Relaxed structures: amorphous SiO2/HfO2 with an oxide layer of 75% Ta and 25% C

Each slab has the added oxide between SiO2 below and HfO2 above. Learned potentials melted, quenched and relaxed it. DFT then relaxed only its middle, for up to 12 steps.

A slab (C2Hf24O115Si24Ta6), relaxed in r2SCAN:
171
Lattice="10.5 0 0 0 10.5 0 0 0 30" pbc="T T F"
O 3.696 0.195 5.346
O 1.957 2.213 5.383
O 0.95 10.071 5.433
O 6.264 9.827 5.546
O 7.103 7.134 5.719
O 8.821 9.131 5.729
Si 2.177 0.62 5.806
O 6.562 4.452 5.814
O 9.173 5.46 5.81
O 1.336 4.87 5.9
O 0.394 7.495 6.061
Si 5.102 0.3 6.202
Si 2.313 3.588 6.25
O 3.919 3.954 6.158
Si 7.304 8.705 6.174
Si 10.387 9.056 6.217
O 5.554 1.892 6.322
Si 7.601 5.665 6.256
Si 0.138 5.901 6.411
Si 5.445 3.518 6.616
O 2.238 0.575 7.414
O 4.855 10.169 7.687
O 2.057 3.175 7.797
O 6.982 8.707 7.787
O 10.259 9.547 7.759
O 7.612 5.646 7.879
O 0.058 5.784 8.025
O 5.776 3.847 8.206
Si 1.889 1.726 8.482
O 4.657 7.613 8.592
Si 5.565 8.991 8.552
O 0.335 1.472 8.878
Si 6.919 4.729 9.01
O 2.812 5.598 9.036
Si 10.296 10.442 9.088
Si 1.134 5.649 9.279
Si 4.256 6.34 9.523
O 3.033 1.712 9.604
O 5.676 5.569 9.808
O 8.085 4.256 9.935
O 8.947 0.081 10.027
O 0.425 4.448 10.122
O 0.972 7.029 10.078
O 5.749 9.528 10.075
O 0.787 9.627 10.165
O 9.233 2.479 10.789
Si 9.496 4.125 10.923
O 3.864 7.048 10.908
Si 0.706 8.261 11.05
Si 8.524 1.144 11.211
Si 3.234 1.83 11.181
O 6.908 1.104 11.265
Si 5.747 10.482 11.379
O 4.344 0.751 11.614
O 9.68 8.107 11.638
O 3.642 3.329 11.705
O 9.042 5.533 11.713
O 1.752 1.552 11.782
O 7.068 7.304 12.199
O 1.879 8.122 12.232
Si 8.679 6.967 12.251
Si 3.196 7.143 12.338
O 10.347 3.635 12.463
O 6.049 9.614 12.726
O 2.76 5.648 12.83
O 8.964 1.031 12.869
Si 3.308 4.154 13.065
Ta 0.776 2.288 13.208
Si 6.018 8.064 13.21
O 4.452 7.604 13.294
O 2.192 3.29 13.893
O 8.976 7.07 13.86
O 1.396 0.376 14.002
O 4.625 4.173 14.005
O 10.282 9.45 14.415
O 6.866 2.434 14.537
O 6.638 7.854 14.732
Ta 8.366 1.35 14.755
C 0.825 10.092 14.799
O 10.195 2.057 14.881
Ta 8.844 8.284 15.243
O 8.034 10.154 15.339
Ta 5.773 3.757 15.43
O 10.329 4.433 15.654
O 6.867 5.21 15.797
O 3.763 0.817 15.869
O 1.222 9.941 16.021
O 10.278 7.451 16.079
Si 10.202 2.978 16.424
O 4.483 5.444 16.504
O 8.679 2.266 16.604
O 2.273 5.678 16.606
Ta 6.124 6.947 16.573
O 4.817 8.145 16.849
O 1.129 2.18 16.938
O 5.177 2.869 16.866
O 7.859 7.829 16.886
Ta 2.539 0.562 17.033
Hf 0.265 5.811 16.993
C 3.339 5.163 17.069
O 10.104 3.879 17.958
O 3.284 4.32 18.026
O 3.211 9.841 18.337
O 6.273 6.703 18.516
O 9.734 6.561 18.573
O 3.005 1.81 18.664
O 9.722 9.462 18.656
O 6.571 1.588 18.82
O 3.139 7.019 18.815
O 6.639 4.101 18.856
O 6.513 9.28 18.871
Hf 1.207 2.837 19.021
Hf 4.961 2.939 18.976
Hf 4.624 8.341 18.973
Hf 8.279 8.269 19.03
O 10.06 1.677 19.085
Hf 8.271 2.795 19.084
O 1.276 4.646 19.85
Hf 9.992 0.078 20.326
O 8.594 4.351 20.346
O 4.621 4.502 20.289
Hf 6.465 5.564 20.283
Hf 2.964 5.858 20.323
Hf 6.503 0.238 20.353
Hf 2.97 0.382 20.356
Hf 10.065 5.753 20.378
O 4.631 9.709 20.521
O 1.327 9.859 20.489
O 4.786 1.773 20.71
O 8.207 6.927 20.684
O 4.886 7.01 20.742
O 8.223 9.588 20.695
O 8.177 1.681 20.783
O 1.502 1.965 20.797
O 1.239 6.906 20.883
O 3.022 0.603 22.446
O 6.526 0.604 22.446
O 10.025 0.603 22.447
O 3.029 5.854 22.446
O 6.531 5.853 22.442
O 10.027 5.852 22.445
O 3.03 3.131 22.646
O 6.532 3.132 22.643
O 10.03 3.131 22.644
O 3.029 8.382 22.64
O 6.528 8.381 22.637
O 10.029 8.381 22.64
Hf 1.278 2.019 22.931
Hf 4.782 2.021 22.93
Hf 8.28 2.019 22.932
Hf 1.279 7.27 22.927
Hf 4.778 7.27 22.925
Hf 8.279 7.269 22.925
Hf 3.03 4.605 24.032
Hf 6.532 4.609 24.03
Hf 10.029 4.605 24.032
Hf 3.028 9.857 24.03
Hf 6.527 9.854 24.029
Hf 10.027 9.856 24.03
O 1.276 0.651 24.404
O 4.776 0.652 24.402
O 8.277 0.652 24.407
O 1.28 5.901 24.401
O 4.782 5.902 24.399
O 8.279 5.904 24.403
O 8.276 8.711 24.449
O 1.279 3.459 24.46
O 4.783 3.461 24.457
O 8.28 3.462 24.457
O 1.278 8.71 24.452
O 4.779 8.71 24.453

A slab (C2Hf24O115Si24Ta6), relaxed in r2SCAN:
171
Lattice="10.5 0 0 0 10.5 0 0 0 30" pbc="T T F"
O 8.274 3.358 5.275
O 6.327 1.685 5.356
O 5.627 4.313 5.59
O 10.084 5.055 5.684
O 4.597 10.316 5.716
O 1.891 0.118 5.815
Si 6.782 3.162 5.847
O 0.167 2.249 5.989
Si 9.652 3.538 6.131
O 1.067 7.062 6.137
O 9.786 10.264 6.116
O 9.02 7.674 6.156
O 7.184 9.766 6.218
Si 5.993 0.391 6.284
O 3.303 5.57 6.431
O 3.271 8.268 6.356
Si 3.222 9.884 6.436
Si 0.534 0.724 6.519
Si 10.114 6.482 6.494
Si 8.67 9.215 6.647
Si 2.508 6.942 6.848
Si 4.653 4.762 6.856
O 6.888 3.154 7.475
O 4.352 3.371 7.692
O 9.363 3.619 7.714
O 5.704 0.952 7.808
O 5.41 5.811 7.822
O 3.261 10.345 7.988
O 0.81 0.624 8.148
O 9.987 6.098 8.086
Si 5.638 2.513 8.281
O 8.748 9.251 8.268
O 2.224 7.022 8.441
Si 9.175 4.836 8.753
O 6.569 7.898 8.766
Si 2.168 0.381 9.038
O 7.698 5.417 9.017
Si 6.348 6.304 9.022
Si 7.674 8.89 9.464
Si 1.83 7.899 9.701
O 0.228 7.997 9.681
O 5.561 2.715 9.871
O 2.201 9.475 9.923
O 2.324 1.623 10.023
O 9.723 4.459 10.209
O 6.946 10.146 10.22
O 5.802 6.113 10.515
O 8.466 8.163 10.719
O 2.337 6.965 10.941
Si 10.019 8.59 10.986
O 10.114 10.191 11.186
Si 2.131 2.249 11.528
Si 5.201 2.701 11.462
O 1.293 3.647 11.509
Si 10.196 3.904 11.636
Si 6.692 10.465 11.813
O 3.657 2.583 11.925
O 5.929 1.378 12.02
O 9.452 2.496 11.968
O 5.699 4.091 12.128
Si 5.978 5.681 12.059
O 0.382 7.966 12.234
Si 1.97 7.593 12.389
O 5.777 9.264 12.435
O 1.289 1.296 12.534
O 3.145 8.751 12.506
O 8.052 0.098 12.654
Ta 9.881 0.795 12.746
O 9.85 4.954 12.84
O 7.399 5.884 12.837
O 4.944 6.719 12.762
Si 4.631 8.305 12.999
Si 8.725 5.691 13.739
O 2.1 6.782 13.77
O 10.444 9.789 14.011
O 9.229 7.172 14.258
O 9.264 1.517 14.594
O 4.477 8.322 14.636
O 5.517 3.042 14.898
C 5.347 1.904 15.04
O 5.178 0.761 15.17
O 8.495 4.951 15.198
Ta 10.23 8.454 15.222
Ta 3.055 7.377 15.442
O 5.779 5.913 15.547
O 3.09 5.454 15.791
O 1.544 8.475 15.792
C 6.337 6.68 16.191
Ta 9.019 0.989 16.317
O 9.131 9.552 16.312
O 0.615 4.176 16.448
O 6.961 7.434 16.843
Hf 9.414 5.007 16.925
O 10.264 6.862 16.925
O 7.476 1.837 16.977
O 0.054 1.59 17.093
O 3.441 2.786 17.114
Ta 2.37 4.298 17.051
O 3.785 7.633 17.122
O 2.395 5.66 18.452
O 9.172 3.546 18.555
O 8.624 5.976 18.653
O 5.318 0.757 18.783
O 5.439 6.091 18.845
O 1.964 0.794 18.903
O 8.841 0.882 18.949
O 1.761 3.327 18.875
O 5.427 3.299 18.916
Hf 10.493 7.403 18.947
O 8.802 8.533 18.938
Hf 7.004 1.939 18.972
Hf 3.654 2.007 19.036
O 1.811 8.328 18.964
O 5.436 8.635 18.994
Hf 0.177 1.928 19.114
Hf 3.713 7.279 19.08
Hf 7.081 7.27 19.262
O 0.208 5.815 20.174
Hf 8.89 4.611 20.302
Hf 1.936 4.673 20.374
Hf 5.399 4.69 20.35
Hf 1.881 9.859 20.353
Hf 8.874 9.943 20.403
Ta 5.343 9.959 20.361
O 0.156 0.512 20.614
O 3.724 0.496 20.641
O 6.989 0.506 20.575
O 3.626 5.812 20.63
O 3.592 3.246 20.745
O 7.299 3.241 20.677
O 7.166 5.815 20.684
O 0.077 3.295 20.813
O 0.066 8.53 20.799
O 3.686 8.549 20.793
O 7.087 8.547 20.864
O 1.884 4.419 22.468
O 5.386 4.423 22.47
O 8.877 4.423 22.471
O 1.884 9.668 22.464
O 5.385 9.671 22.465
O 8.876 9.672 22.465
O 1.887 1.892 22.659
O 5.389 1.895 22.665
O 8.887 1.896 22.663
O 1.887 7.141 22.661
O 5.387 7.144 22.665
O 8.886 7.144 22.663
Hf 0.137 8.256 22.947
Hf 3.639 8.257 22.948
Hf 0.137 3.007 22.951
Hf 3.637 3.008 22.951
Hf 7.137 3.012 22.954
Hf 7.136 8.261 22.951
Hf 1.887 0.42 24.047
Hf 8.886 0.422 24.049
Hf 5.388 0.421 24.05
Hf 1.887 5.671 24.051
Hf 5.388 5.672 24.055
Hf 8.885 5.673 24.054
O 0.136 4.377 24.422
O 3.637 4.377 24.424
O 7.135 4.379 24.432
O 0.134 9.627 24.416
O 3.636 9.626 24.419
O 7.135 9.628 24.427
O 0.138 1.568 24.476
O 3.636 1.567 24.477
O 7.138 1.569 24.477
O 0.138 6.819 24.477
O 3.636 6.819 24.478
O 7.138 6.821 24.479

A slab (C2Hf24O115Si24Ta6), relaxed in r2SCAN:
171
Lattice="10.5 0 0 0 10.5 0 0 0 30" pbc="T T F"
O 10.432 10.447 5.067
O 2.629 0.649 5.168
O 0.204 5.222 5.165
O 7.85 9.579 5.19
O 0.784 2.546 5.345
O 2.8 4.302 5.285
O 5.471 4.987 5.396
O 8.093 5.905 5.356
O 6.049 7.687 5.549
O 9.876 7.841 5.518
Si 1.084 0.961 5.649
O 5.212 10.276 5.564
Si 1.238 4.073 5.746
Si 9.383 9.387 5.76
O 4.524 2.376 5.88
Si 6.55 6.152 5.863
Si 9.622 6.257 5.865
Si 6.425 9.243 5.948
Si 4.026 0.804 6.036
Si 4.257 4.004 5.98
O 1.032 0.646 7.236
O 1.184 4.244 7.358
O 9.28 9.691 7.365
O 4.113 4.438 7.537
O 6.723 6.075 7.457
O 9.85 6.064 7.484
O 3.598 0.367 7.57
O 6.734 9.429 7.55
Si 8.024 10.09 8.314
Si 2.177 0.593 8.358
O 7.815 1.216 8.404
Si 0.467 5.274 8.378
O 7.856 3.85 8.516
O 5.628 2.714 8.683
Si 7.13 5.296 8.798
Si 4.63 3.996 8.988
Si 7.173 2.512 9.146
O 1.425 6.451 9.065
O 1.991 1.923 9.239
O 1.905 9.893 9.391
O 0.422 4.163 9.563
O 5.7 5.074 9.58
O 8.152 9.245 9.671
O 8.189 6.024 9.77
O 3.301 3.929 9.917
Si 1.776 3.295 10.025
Si 1.988 6.908 10.543
O 3.575 7.33 10.626
O 7.269 2.541 10.794
O 5.975 8.46 10.832
Si 1.241 9.777 10.865
O 10.252 10.394 10.998
O 1.163 8.183 11.111
Si 7.548 8.746 11.085
Si 8.389 5.884 11.388
O 1.298 3.167 11.564
O 1.756 5.707 11.574
Si 4.675 7.959 11.64
O 8.268 7.453 11.789
O 9.743 5.143 11.852
O 2.124 0.097 11.951
O 7.197 4.944 11.957
O 7.86 9.982 12.088
Si 6.946 3.366 12.181
Si 0.748 4.596 12.181
Si 9.394 10.424 12.383
O 4.113 9.15 12.566
O 9.376 1.531 12.735
O 5.5 3.042 12.803
O 5.322 6.915 12.752
Si 3.072 10.217 13.2
O 8.017 3.074 13.462
O 10.071 9.583 13.528
C 8.975 2.255 13.735
O 0.982 4.376 13.745
O 3.532 6.052 13.661
O 3.828 1.011 13.893
C 4.656 6.622 13.875
O 0.66 6.846 14.314
O 2.294 9.651 14.505
Ta 4.644 2.772 14.583
O 9.543 2.251 14.835
Ta 1.935 5.613 14.908
O 7.259 0.381 15.037
O 5.176 6.911 14.968
O 3.299 3.921 15.093
Hf 10.281 8.43 15.131
O 6.108 3.561 15.388
O 8.331 8.253 15.48
O 2.799 7.117 15.791
O 4.984 9.484 15.888
Hf 3.114 0.283 16.009
Ta 6.98 9.482 16.06
O 1.701 1.666 16.163
O 4.435 1.838 16.312
O 10.348 10.012 16.48
O 1.46 5.024 16.664
Hf 10.079 1.538 16.771
Ta 4.114 7.914 16.821
O 0.141 7.384 16.99
O 8.225 2.215 17.386
Hf 6.299 3.272 17.357
O 3.029 9.437 17.45
Hf 2.657 3.184 17.489
O 5.915 7.584 17.485
O 7.729 10.047 17.683
O 4.516 3.97 18.01
O 7.247 4.912 18.026
O 0.563 2.596 18.112
Hf 9.792 8.852 18.196
O 3.196 7.153 18.341
Ta 1.233 6.229 18.409
O 6.001 1.837 18.79
O 8.31 7.779 18.822
O 9.894 0.397 18.904
O 2.87 1.649 18.872
O 2.286 4.617 18.912
Ta 6.881 6.512 18.89
O 10.222 5.465 19.133
Hf 7.891 1.109 19.204
O 0.853 8.077 19.199
O 5.247 6.277 19.736
Hf 1.029 1.452 19.778
Hf 2.77 8.53 19.986
O 4.189 9.878 20.046
O 8.538 2.726 20.217
Hf 4.747 1.245 20.258
Hf 3.844 4.931 20.285
O 2.272 6.485 20.491
O 1.601 10.102 20.537
O 6.84 0.146 20.574
Hf 9.191 4.531 20.569
O 7.744 5.983 20.619
O 3.98 3.042 20.774
O 0.925 3.119 20.751
O 10.48 5.045 22.059
O 5.251 5.12 22.075
O 5.415 8.273 22.063
O 0.176 1.113 22.213
O 2.659 8.284 22.243
O 5.471 1.319 22.3
O 2.737 4.823 22.303
O 0.23 8.182 22.264
O 2.676 1.167 22.389
Hf 1.836 3.03 22.53
Hf 1.63 6.485 22.549
Hf 6.663 9.979 22.536
O 7.931 4.523 22.593
Hf 1.548 9.981 22.613
Hf 6.872 6.349 22.72
O 7.907 8.375 22.764
O 7.982 0.891 23.188
Hf 6.784 2.828 23.678
Hf 4.146 8.257 23.658
Hf 9.51 4.709 23.776
Hf 4.266 4.958 23.812
Hf 9.568 8.05 23.814
Hf 4.198 1.071 23.91
Hf 9.743 1.371 23.909
O 3.422 3.035 23.981
O 0.507 3.034 24.056
O 0.316 6.461 24.118
O 3.003 6.575 24.147
O 5.495 6.787 24.094
O 5.441 9.794 24.106
O 8.376 6.401 24.237
O 2.892 9.918 24.219
O 10.415 9.946 24.262
O 8.594 2.981 24.618
O 5.955 4.314 24.598
O 5.724 1.761 24.918

A slab (C2Hf24O115Si24Ta6), relaxed in r2SCAN:
171
Lattice="10.5 0 0 0 10.5 0 0 0 30" pbc="T T F"
O 8.019 7.15 5.245
O 6.321 9.27 5.351
O 5.318 6.712 5.497
O 4.869 4.063 5.638
O 8.17 0.663 5.7
Si 6.573 7.713 5.823
O 5.598 1.404 5.872
O 0.346 6.641 5.892
Si 6.651 0.181 6.137
O 3.066 2.214 6.05
O 2.818 5.676 6.144
Si 4.449 5.534 6.238
O 0.367 1.914 6.288
Si 9.285 6.987 6.284
Si 4.62 2.615 6.37
O 8.524 3.012 6.47
Si 9.27 1.555 6.566
O 1.88 10.378 6.615
Si 1.857 1.486 6.847
Si 1.638 6.504 6.894
O 9.398 8.479 6.936
O 8.886 5.684 7.166
O 2.342 7.92 7.214
O 6.735 7.722 7.443
Si 8.494 4.187 7.582
O 6.513 10.289 7.735
O 4.791 5.529 7.833
Si 1.972 9.331 7.849
O 9.37 0.597 7.889
O 4.869 2.918 7.972
Si 9.541 9.507 8.192
O 7.057 4.287 8.283
O 2.27 1.735 8.435
O 1.124 5.967 8.361
O 9.59 3.572 8.61
Si 5.484 4.293 8.627
Si 6.81 8.898 8.553
O 0.569 9.319 8.685
O 3.149 9.835 8.841
O 8.329 9.048 9.168
Si 2.916 0.761 9.563
O 5.86 8.573 9.83
Si 1.442 5.713 9.988
O 4.421 0.931 10.102
Si 9.638 3.754 10.22
O 5.538 4.776 10.157
O 2.696 4.717 10.319
O 6.524 2.513 10.476
O 0.147 4.951 10.535
O 1.823 0.865 10.733
O 8.267 4.375 10.797
O 10.028 2.326 10.894
Si 6.726 4.035 11.005
Si 5.193 1.873 11.127
O 1.645 6.902 11.088
Si 5.528 8.072 11.335
O 4.143 2.989 11.554
O 3.966 7.737 11.553
Si 0.846 1.769 11.656
O 6.437 6.791 11.73
Si 2.905 3.951 11.755
O 1.621 3.079 12.143
Si 2.507 7.655 12.274
O 1.782 9.087 12.36
O 5.759 1.244 12.457
O 5.882 9.136 12.5
O 6.372 4.335 12.553
O 0.583 0.837 12.958
O 3.147 4.849 13.075
Si 6.412 5.877 13.058
O 10.258 7.146 13.188
O 3.241 0.488 13.315
C 10.281 5.99 13.282
O 10.313 4.836 13.407
Si 1.745 10.297 13.426
Ta 5.033 10.427 13.582
O 7.801 6.027 13.881
O 2.67 7.243 13.905
O 5.26 6.184 14.13
Ta 3.588 5.493 14.824
O 1.573 9.796 14.942
O 5.965 0.736 14.964
O 4.479 9.246 15.085
O 9.859 2.323 15.393
Ta 7.939 5.358 15.635
O 4.388 4.051 15.666
O 1.851 5.057 15.816
O 7.148 3.757 16.014
Hf 2.707 8.544 15.971
C 0.224 2.103 16.116
O 9.707 5.51 16.132
O 3.793 6.749 16.491
Ta 5.496 10.274 16.606
O 7.069 6.504 16.689
O 6.821 9.055 16.68
O 1.114 1.897 16.85
O 4.221 1.56 16.967
Hf 5.532 3.112 17.048
O 1.185 7.572 16.987
O 6.744 1.404 17.175
Ta 0.811 5.734 17.172
O 3.697 9.588 17.412
Hf 7.574 7.805 18.187
O 5.339 4.789 18.335
O 9.482 1.558 18.467
O 0.182 4.35 18.479
Hf 4.125 6.402 18.513
O 2.236 5.697 18.62
O 8.563 9.615 18.569
Hf 3.733 0.986 18.815
O 8.915 6.392 18.77
O 5.668 7.62 18.766
O 5.651 10.349 18.78
O 1.836 0.092 18.914
Hf 7.527 1.215 18.98
O 5.266 2.371 19.296
O 2.401 2.567 19.277
Ta 0.561 1.618 19.373
O 7.682 3.211 19.552
Hf 9.133 4.765 19.951
O 3.6 7.956 20.019
Hf 5.805 4.099 20.248
Hf 1.841 4.385 20.161
O 0.361 8.184 20.235
Hf 5.486 9.036 20.296
Hf 2.019 9.147 20.334
O 7.374 8.167 20.376
Hf 9.135 9.137 20.395
O 3.895 5.116 20.548
O 0.234 2.975 20.598
O 3.837 0.017 20.712
O 0.16 0.269 20.73
O 7.401 0.266 20.77
O 7.267 5.39 20.757
O 0.323 5.542 20.82
O 2.059 4.267 22.387
O 5.555 4.268 22.39
O 9.064 4.271 22.39
O 2.055 9.518 22.382
O 5.564 9.519 22.383
O 9.059 9.52 22.383
O 2.063 1.546 22.571
O 5.558 1.547 22.576
O 9.06 1.546 22.576
O 2.06 6.792 22.58
O 5.559 6.794 22.578
O 9.058 6.795 22.578
Hf 0.311 0.427 22.863
Hf 3.809 0.429 22.861
Hf 7.309 0.429 22.864
Hf 0.309 5.676 22.873
Hf 3.809 5.675 22.873
Hf 7.308 5.679 22.87
Hf 2.062 3.011 23.969
Hf 5.559 3.011 23.971
Hf 9.062 3.012 23.969
Hf 2.059 8.262 23.967
Hf 5.56 8.263 23.967
Hf 9.059 8.266 23.968
O 0.314 4.304 24.347
O 3.805 4.302 24.346
O 7.31 4.305 24.341
O 0.308 9.556 24.338
O 3.807 9.553 24.329
O 7.311 9.558 24.339
O 0.313 1.862 24.389
O 3.809 1.859 24.396
O 7.309 1.865 24.392
O 0.307 7.114 24.395
O 3.812 7.112 24.399
O 7.308 7.115 24.396

A slab (C2Hf24O115Si24Ta6), relaxed in r2SCAN:
171
Lattice="10.5 0 0 0 10.5 0 0 0 30" pbc="T T F"
O 5.676 0.878 5.158
O 5.989 3.707 5.29
O 4.788 8.552 5.373
O 7.83 5.786 5.565
O 5.156 6.067 5.92
Si 5.959 2.256 6.04
O -0.001 6.681 6.013
Si 5.198 10.013 5.977
Si 6.423 5.077 6.066
O 2.629 6.923 6.052
Si 4.192 7.309 6.28
O 2.158 2.069 6.434
O 1.403 4.589 6.429
Si 8.938 6.659 6.42
O 8.448 8.192 6.413
O 8.978 0.225 6.648
O 3.774 10.405 6.646
O 7.445 2.252 6.663
Si 1.363 6.176 6.752
O 10.113 2.678 6.956
O 6.44 9.789 6.998
O 4.737 2.256 7.14
Si 1.163 3.161 7.116
Si 3.377 1.341 7.23
Si 8.029 9.513 7.206
Si 8.837 1.728 7.26
O 6.666 4.734 7.66
O 8.926 6.031 7.931
O 4.245 7.67 7.877
O 1.363 6.406 8.38
O 6.693 7.176 8.501
Si 7.486 5.762 8.614
O 2.813 1.052 8.727
O 1.645 3.34 8.671
O 8.263 9.516 8.816
O 8.643 1.626 8.868
Si 5.213 7.354 9.118
Si 7.937 0.404 9.717
Si 2.559 2.377 9.679
Si 1.365 7.024 9.846
O 2.125 8.501 9.892
O 4.976 8.752 9.883
O 6.334 0.766 10.043
O 8.004 5.428 10.139
O 4.138 2.511 10.2
O 4.794 6.212 10.246
O 10.334 6.89 10.365
Si 3.536 9.014 10.615
O 2.258 5.989 10.722
Si 4.92 1.189 10.818
O 3.71 0.066 10.955
O 1.669 2.398 11.008
Si 9.407 5.684 10.983
O 8.795 0.298 11.074
O 10.244 4.291 11.13
Si 3.647 6.382 11.45
O 3.6 7.963 11.859
Si 0.661 3.228 11.967
O 5.225 1.432 12.379
Si 9.046 0.974 12.534
O 9.08 6.212 12.485
O 10.229 2.07 12.604
O 7.693 1.769 12.917
O 3.593 5.578 12.86
O 1.528 3.984 13.127
O 6.022 7.387 13.144
O 1.135 6.614 13.389
Si 6.315 1.207 13.529
O 9.26 10.258 13.575
Si 2.181 5.369 13.706
Si 10.036 6.514 13.761
C 5.16 7.766 13.829
O 6.607 10.158 13.987
O 4.293 8.135 14.501
O 9.388 7.766 14.56
O 10.119 5.17 14.688
O 5.765 1.994 14.835
O 7.918 3.543 14.776
Ta 8.11 9.246 14.806
O 2.519 5.386 15.32
O 3.211 0.426 15.464
O 6.891 8.064 15.711
Ta 9.295 3.936 15.839
O 6.002 5.16 15.75
O 10.272 2.316 16.044
Ta 6.218 3.373 16.066
C 3.818 10.329 16.24
O 8.527 10.327 16.259
O 8.488 5.671 16.605
O 0.969 7.256 16.924
Hf 6.525 6.661 17.028
O 4.363 6.764 16.992
O 4.438 9.725 17.026
Ta 2.658 6.167 17.095
Hf 9.839 0.867 17.299
O 4.832 3.198 17.267
O 7.811 3.19 17.25
O 0.428 4.728 17.433
O 0.837 10.094 17.503
Ta 9.884 6.469 17.664
O 8.446 7.758 17.862
O 2.799 4.954 18.519
O 2.663 7.832 18.724
O 6.064 7.697 18.811
O 9.802 2.397 18.875
O 6.356 5.089 18.86
Ta 1.236 9.058 19.025
O 9.245 10.316 19.017
O 9.235 5.207 19.071
O 2.61 2.564 19.165
O 2.802 10.234 19.229
O 6.133 10.162 19.235
O 6.178 2.492 19.289
Hf 4.433 3.59 19.29
Hf 0.967 3.707 19.278
Hf 7.842 3.591 19.358
O 0.001 7.486 19.443
Hf 7.734 8.928 19.413
Hf 4.432 8.849 19.496
Hf 6.036 6.219 20.625
Hf 6.145 1.037 20.723
Hf 9.639 0.988 20.685
Hf 2.688 1.111 20.707
O 7.89 7.402 20.72
O 8.024 2.142 20.837
Hf 9.527 6.172 20.794
O 0.832 9.871 20.802
O 0.86 2.061 20.864
O 4.382 2.145 20.863
O 0.654 4.82 20.902
O 4.599 7.532 20.876
O 4.696 4.736 20.955
O 7.909 4.82 21.122
O 4.428 10.148 21.139
O 7.923 10.087 21.161
O 2.668 0.693 22.775
O 6.167 0.697 22.776
O 9.66 0.698 22.777
O 2.669 5.943 22.775
O 6.166 5.946 22.774
O 9.66 5.947 22.775
O 2.672 3.417 22.967
O 6.173 3.42 22.972
O 9.672 3.421 22.972
O 2.673 8.668 22.968
O 6.173 8.67 22.973
O 9.671 8.672 22.972
Hf 0.922 4.534 23.259
Hf 4.422 4.535 23.259
Hf 7.921 4.537 23.262
Hf 0.923 9.784 23.259
Hf 4.423 9.784 23.26
Hf 7.921 9.787 23.264
Hf 2.672 1.948 24.359
Hf 6.172 1.949 24.362
Hf 9.671 1.951 24.361
Hf 2.673 7.197 24.357
Hf 6.172 7.197 24.361
Hf 9.671 7.2 24.36
O 0.919 0.655 24.729
O 4.423 0.654 24.732
O 7.917 0.658 24.736
O 0.919 5.905 24.727
O 4.422 5.904 24.73
O 7.917 5.907 24.734
O 0.925 3.096 24.785
O 4.42 3.096 24.786
O 7.923 3.099 24.788
O 0.924 8.345 24.785
O 4.421 8.346 24.786
O 7.923 8.349 24.788
